Relaxed structures: Pmmn Cu3Ge(001) on P-6m2 WN(10-10)

3 cells of Cu3Ge(001) on 8 of WN(10-10), with [100] along [1-21-3]; the film is strained by +3.7% and −2.6% in the plane and −0.4% along its normal. The learned potential PET-MAD placed the film on the substrate, for up to three pairs of terminations. DFT then relaxed up to 6 Å on each side of the interface, with the rest of the substrate held and the rest of the film rigid, and the same atoms of each slab alone.

The interface (54 Cu, 18 Ge, 40 N and 40 W atoms), relaxed in r2SCAN+rVV10:
152
Lattice="2.8449 2.8878 0 -11.3795 11.5511 0 0 0 38.4" pbc="T T F"
W 0 2.885 7.182
W -2.845 5.773 7.182
W 0 5.773 7.182
W -5.689 8.661 7.182
W -2.844 8.661 7.182
W -8.534 11.549 7.182
W -5.689 11.549 7.182
W -8.534 14.436 7.182
N -1.422 4.33 7.894
N 1.423 4.33 7.894
N -4.266 7.217 7.894
N -1.422 7.217 7.894
N -7.111 10.105 7.894
N -4.266 10.105 7.894
N -9.956 12.993 7.894
N -7.111 12.993 7.894
W -1.424 2.886 9.548
W 1.421 2.886 9.548
W -4.269 5.774 9.548
W -1.424 5.774 9.548
W -7.114 8.662 9.548
W -4.269 8.662 9.548
W -9.959 11.55 9.548
W -7.114 11.55 9.548
N 0 1.445 10.393
N -2.845 4.333 10.393
N 0 4.333 10.393
N -5.69 7.221 10.393
N -2.845 7.221 10.393
N -8.535 10.109 10.393
N -5.69 10.109 10.393
N -8.535 12.996 10.393
W 0 0 12.027
W -2.845 2.888 12.027
W 0 2.888 12.027
W -5.69 5.776 12.027
W -2.845 5.776 12.027
W -8.535 8.663 12.027
W -5.69 8.663 12.027
W -8.535 11.551 12.027
N -1.422 1.444 12.848
N 1.422 1.444 12.848
N -4.267 4.332 12.848
N -1.422 4.332 12.848
N -7.112 7.219 12.848
N -4.267 7.219 12.848
N -9.957 10.107 12.848
N -7.112 10.107 12.848
W -1.435 2.889 14.503
W 1.434 2.886 14.503
W -4.274 5.774 14.5
W -1.412 5.78 14.51
W -7.121 8.663 14.496
W -4.259 8.664 14.496
W -9.968 11.547 14.51
W -7.106 11.553 14.5
N 0.005 1.463 15.274
N -2.842 4.344 15.278
N -0.006 4.314 15.274
N -5.677 7.232 15.264
N -2.847 7.22 15.276
N -8.533 10.107 15.276
N -5.704 10.095 15.264
N -8.539 12.983 15.278
W 0 2.888 16.938
W -5.682 5.774 16.912
W -0.008 5.78 16.909
W -5.69 8.663 16.93
W -11.372 11.546 16.909
W -5.698 11.551 16.912
W -2.847 5.778 16.973
W -8.532 11.548 16.973
N -4.268 4.333 17.639
N 1.422 4.331 17.635
N -4.268 10.107 17.575
N -7.112 12.993 17.639
N 1.411 1.466 17.676
N -1.412 4.309 17.676
N -4.282 7.249 17.692
N -7.098 10.076 17.692
Cu 1.021 1.85 19.616
Cu -1.027 3.917 19.616
Cu -4.728 7.68 19.611
Cu -6.657 9.64 19.611
Cu -2.883 5.807 19.901
Cu -8.503 11.512 19.9
Cu 1.42 4.327 20.274
Ge -4.27 10.104 20.381
Ge -0.495 6.271 20.485
Cu -2.424 8.231 20.513
Cu -6.117 11.977 20.513
Ge -8.045 13.936 20.486
Ge -0.003 2.884 21.797
Cu -5.692 8.66 21.911
Cu -1.857 4.766 22
Ge -3.829 6.77 22.009
Ge -7.556 10.55 22.008
Cu -9.528 12.553 22.001
Cu -2.338 2.375 22.683
Cu 2.331 3.393 22.683
Cu -1.419 7.206 22.7
Cu -3.344 9.166 22.724
Cu -5.196 11.041 22.723
Cu -7.122 13.001 22.7
Cu 0.929 1.938 24.195
Cu -0.934 3.83 24.195
Cu -2.85 5.775 24.198
Cu -4.749 7.702 24.212
Cu -6.636 9.617 24.212
Cu -8.536 11.544 24.199
Cu 1.419 4.327 24.949
Ge -0.477 6.254 24.889
Cu -2.374 8.177 24.949
Ge -4.27 10.104 24.889
Cu -6.167 12.027 24.949
Ge -8.063 13.955 24.889
Cu -1.899 4.809 26.432
Cu -5.692 8.659 26.432
Cu -9.486 12.509 26.432
Ge -0.004 2.883 26.492
Ge -3.797 6.733 26.492
Ge -7.59 10.583 26.492
Cu 2.368 3.362 27.123
Cu 0.47 5.292 27.122
Cu -1.425 7.212 27.123
Cu -3.323 9.142 27.122
Cu -5.219 11.063 27.123
Cu -7.116 12.992 27.122
Cu 0.938 1.931 28.676
Cu -0.944 3.834 28.675
Cu -2.856 5.781 28.676
Cu -4.737 7.685 28.675
Cu -6.649 9.631 28.676
Cu -8.53 11.535 28.675
Cu 1.421 4.326 29.277
Ge -0.476 6.252 29.269
Cu -2.373 8.176 29.277
Ge -4.269 10.102 29.269
Cu -6.166 12.027 29.277
Ge -8.062 13.953 29.269
Cu -1.898 4.809 30.89
Cu -5.691 8.66 30.89
Cu -9.484 12.51 30.89
Ge -0.002 2.882 31.045
Ge -3.795 6.732 31.045
Ge -7.588 10.583 31.045
Cu 2.368 3.362 31.4
Cu 0.476 5.29 31.397
Cu -1.426 7.212 31.4
Cu -3.317 9.14 31.397
Cu -5.219 11.063 31.4
Cu -7.11 12.99 31.397

The strained slab of Pmmn Cu3Ge(001) alone (54 Cu and 18 Ge atoms), relaxed in r2SCAN+rVV10:
72
Lattice="2.8449 2.8878 0 -11.3795 11.5511 0 0 0 25.6" pbc="T T F"
Cu 0.945 1.921 7.069
Cu -0.952 3.838 7.07
Cu -2.849 5.77 7.069
Cu -4.745 7.688 7.069
Cu -6.642 9.621 7.069
Cu -8.539 11.539 7.07
Ge -0.477 6.249 7.43
Ge -4.271 10.099 7.429
Ge -8.064 13.95 7.43
Cu 1.419 4.324 7.563
Cu -2.374 8.173 7.562
Cu -6.168 12.024 7.563
Ge -0.002 2.881 9.181
Cu -1.898 4.808 9.195
Ge -3.795 6.732 9.18
Cu -5.69 8.658 9.194
Ge -7.589 10.582 9.18
Cu -9.486 12.508 9.195
Cu 2.376 3.351 9.8
Cu 0.464 5.301 9.8
Cu -1.417 7.203 9.8
Cu -3.328 9.151 9.8
Cu -5.209 11.052 9.799
Cu -7.122 13.001 9.799
Cu 0.946 1.921 11.355
Cu -0.95 3.844 11.354
Cu -2.847 5.771 11.354
Cu -4.743 7.694 11.354
Cu -6.64 9.622 11.354
Cu -8.536 11.544 11.354
Ge -0.476 6.253 12
Ge -4.269 10.103 12
Ge -8.062 13.953 12
Cu 1.42 4.325 12.061
Cu -2.373 8.176 12.061
Cu -6.166 12.026 12.061
Cu -1.898 4.807 13.543
Cu -5.691 8.658 13.543
Cu -9.485 12.508 13.543
Ge -0.003 2.881 13.604
Ge -3.796 6.732 13.604
Ge -7.589 10.582 13.604
Cu 2.369 3.361 14.234
Cu 0.471 5.29 14.234
Cu -1.425 7.211 14.234
Cu -3.322 9.141 14.234
Cu -5.218 11.061 14.234
Cu -7.116 12.991 14.234
Cu 0.938 1.929 15.787
Cu -0.943 3.833 15.786
Cu -2.855 5.78 15.787
Cu -4.736 7.684 15.786
Cu -6.648 9.63 15.787
Cu -8.529 11.534 15.786
Cu 1.422 4.325 16.389
Ge -0.475 6.25 16.381
Cu -2.372 8.175 16.389
Ge -4.268 10.101 16.381
Cu -6.165 12.025 16.389
Ge -8.062 13.951 16.381
Cu -1.897 4.808 18.002
Cu -5.69 8.658 18.002
Cu -9.483 12.509 18.002
Ge -0.001 2.881 18.156
Ge -3.794 6.731 18.156
Ge -7.588 10.582 18.156
Cu 2.368 3.361 18.511
Cu 0.477 5.288 18.509
Cu -1.425 7.211 18.511
Cu -3.316 9.139 18.509
Cu -5.218 11.061 18.511
Cu -7.109 12.989 18.509

The interface (54 Cu, 18 Ge, 40 N and 40 W atoms), relaxed in r2SCAN+rVV10:
152
Lattice="2.8449 2.8878 0 -11.3795 11.5511 0 0 0 38.4" pbc="T T F"
W 0 2.885 7.14
W -2.845 5.773 7.14
W 0 5.773 7.14
W -5.689 8.661 7.14
W -2.844 8.661 7.14
W -8.534 11.549 7.14
W -5.689 11.549 7.14
W -8.534 14.436 7.14
N -1.422 4.33 7.851
N 1.423 4.33 7.851
N -4.266 7.217 7.851
N -1.422 7.217 7.851
N -7.111 10.105 7.851
N -4.266 10.105 7.851
N -9.956 12.993 7.851
N -7.111 12.993 7.851
W -1.424 2.886 9.506
W 1.421 2.886 9.506
W -4.269 5.774 9.506
W -1.424 5.774 9.506
W -7.114 8.662 9.506
W -4.269 8.662 9.506
W -9.959 11.55 9.506
W -7.114 11.55 9.506
N 0 1.445 10.35
N -2.845 4.333 10.35
N 0 4.333 10.35
N -5.69 7.221 10.35
N -2.845 7.221 10.35
N -8.535 10.109 10.35
N -5.69 10.109 10.35
N -8.535 12.996 10.35
W 0 0 11.984
W -2.845 2.888 11.984
W 0 2.888 11.984
W -5.69 5.776 11.984
W -2.845 5.776 11.984
W -8.535 8.663 11.984
W -5.69 8.663 11.984
W -8.535 11.551 11.984
N -1.422 1.444 12.806
N 1.422 1.444 12.806
N -4.267 4.332 12.806
N -1.422 4.332 12.806
N -7.112 7.219 12.806
N -4.267 7.219 12.806
N -9.957 10.107 12.806
N -7.112 10.107 12.806
W -1.423 2.879 14.461
W 1.423 2.896 14.461
W -4.272 5.775 14.467
W -1.44 5.765 14.451
W -7.122 8.656 14.46
W -4.258 8.67 14.46
W -9.941 11.561 14.451
W -7.109 11.551 14.467
N 0.012 1.441 15.232
N -2.854 4.306 15.224
N -0.013 4.335 15.232
N -5.687 7.238 15.236
N -2.853 7.218 15.234
N -8.528 10.108 15.234
N -5.694 10.089 15.236
N -8.526 13.02 15.224
W -0.013 0.013 16.892
W 0 2.887 16.943
W -2.834 5.76 16.856
W 0.013 5.76 16.892
W -8.519 8.656 16.866
W -5.69 8.663 16.936
W -2.861 8.669 16.867
W -8.547 11.566 16.857
N 1.422 4.331 17.553
N -1.449 4.363 17.616
N -7.112 7.219 17.628
N -1.436 7.216 17.639
N -9.945 10.109 17.639
N -9.932 12.962 17.616
N -4.235 7.179 17.656
N -7.145 10.147 17.656
Cu -1.816 4.728 19.537
Cu -9.569 12.594 19.538
Ge -0.002 2.886 19.724
Ge -3.965 6.909 19.659
Ge -7.42 10.414 19.66
Cu -1.486 7.277 19.88
Cu -7.053 12.934 19.882
Cu -5.693 8.662 19.961
Cu -2.346 2.383 20.429
Cu 2.341 3.389 20.43
Cu -3.265 9.084 20.5
Cu -5.275 11.127 20.501
Cu -2.8 5.725 21.583
Cu -8.586 11.598 21.584
Cu 0.966 1.899 21.866
Cu -0.972 3.873 21.866
Cu -4.702 7.656 22.045
Cu -6.683 9.666 22.046
Ge -0.496 6.274 22.51
Ge -8.045 13.937 22.511
Cu 1.419 4.33 22.648
Cu -5.109 5.188 22.609
Ge -4.27 10.105 22.564
Cu -6.277 12.134 22.609
Ge -0.004 2.886 24.144
Cu -1.915 4.826 24.076
Cu -9.47 12.495 24.076
Ge -3.776 6.715 24.157
Cu -5.693 8.66 24.171
Ge -7.611 10.606 24.157
Cu 2.362 3.37 24.863
Cu 0.477 5.288 24.864
Cu -1.432 7.221 24.863
Cu -3.316 9.138 24.864
Cu -5.225 11.071 24.863
Cu -7.109 12.989 24.864
Cu 0.952 1.918 26.349
Cu -2.841 5.769 26.349
Cu -6.634 9.619 26.349
Cu -0.958 3.853 26.352
Cu -4.751 7.704 26.352
Cu -8.544 11.554 26.352
Ge -0.476 6.255 26.976
Ge -4.269 10.105 26.976
Ge -8.062 13.955 26.976
Cu 1.419 4.329 27.082
Cu -2.374 8.18 27.082
Cu -6.167 12.03 27.082
Cu -1.9 4.81 28.541
Cu -5.694 8.661 28.541
Cu -9.487 12.511 28.541
Ge -0.002 2.885 28.624
Ge -3.795 6.735 28.624
Ge -7.588 10.586 28.624
Cu 2.391 3.34 29.222
Cu 0.449 5.316 29.223
Cu -1.402 7.191 29.222
Cu -3.344 9.166 29.223
Cu -5.196 11.041 29.222
Cu -7.137 13.016 29.223
Cu 0.977 1.894 30.791
Cu -0.98 3.875 30.791
Cu -2.816 5.744 30.791
Cu -4.774 7.726 30.791
Cu -6.61 9.594 30.791
Cu -8.567 11.576 30.791
Cu 1.422 4.328 31.317
Cu -2.372 8.178 31.317
Cu -6.165 12.028 31.317
Ge -0.477 6.255 31.44
Ge -4.271 10.105 31.44
Ge -8.064 13.955 31.44

The strained slab of Pmmn Cu3Ge(001) alone (54 Cu and 18 Ge atoms), relaxed in r2SCAN+rVV10:
72
Lattice="2.8449 2.8878 0 -11.3795 11.5511 0 0 0 25.6" pbc="T T F"
Ge -0.006 2.885 6.911
Ge -3.8 6.735 6.911
Ge -7.593 10.585 6.911
Cu -1.903 4.81 7.053
Cu -5.696 8.66 7.053
Cu -9.489 12.511 7.053
Cu 2.327 3.399 7.569
Cu 0.505 5.259 7.569
Cu -1.466 7.249 7.569
Cu -3.288 9.109 7.569
Cu -5.259 11.1 7.569
Cu -7.081 12.959 7.569
Cu 0.918 1.946 9.139
Cu -0.931 3.824 9.139
Cu -2.875 5.796 9.139
Cu -4.724 7.674 9.139
Cu -6.668 9.647 9.139
Cu -8.518 11.524 9.139
Ge -0.481 6.254 9.699
Ge -4.274 10.104 9.699
Ge -8.067 13.955 9.699
Cu 1.416 4.329 9.836
Cu -2.377 8.179 9.836
Cu -6.171 12.03 9.836
Cu -1.903 4.81 11.306
Cu -5.696 8.66 11.306
Cu -9.489 12.51 11.306
Ge -0.007 2.885 11.398
Ge -3.8 6.735 11.398
Ge -7.593 10.586 11.398
Cu 2.358 3.37 12.058
Cu 0.474 5.287 12.059
Cu -1.435 7.22 12.058
Cu -3.32 9.138 12.059
Cu -5.228 11.071 12.058
Cu -7.113 12.988 12.059
Cu 0.949 1.918 13.544
Cu -0.961 3.853 13.546
Cu -2.844 5.768 13.544
Cu -4.755 7.703 13.546
Cu -6.637 9.619 13.544
Cu -8.548 11.554 13.546
Ge -0.479 6.254 14.17
Ge -4.272 10.105 14.17
Ge -8.066 13.955 14.17
Cu 1.416 4.329 14.277
Cu -2.377 8.179 14.277
Cu -6.17 12.03 14.277
Cu -1.904 4.81 15.736
Cu -5.697 8.66 15.736
Cu -9.49 12.511 15.736
Ge -0.005 2.885 15.818
Ge -3.798 6.735 15.818
Ge -7.592 10.585 15.818
Cu 2.388 3.34 16.417
Cu 0.446 5.315 16.418
Cu -1.406 7.19 16.417
Cu -3.347 9.166 16.418
Cu -5.199 11.041 16.417
Cu -7.14 13.016 16.418
Cu 0.973 1.893 17.985
Cu -0.984 3.875 17.986
Cu -2.82 5.744 17.985
Cu -4.777 7.725 17.986
Cu -6.613 9.594 17.985
Cu -8.57 11.576 17.986
Cu 1.418 4.327 18.512
Cu -2.375 8.178 18.512
Cu -6.168 12.028 18.512
Ge -0.481 6.254 18.635
Ge -4.274 10.104 18.635
Ge -8.067 13.955 18.635
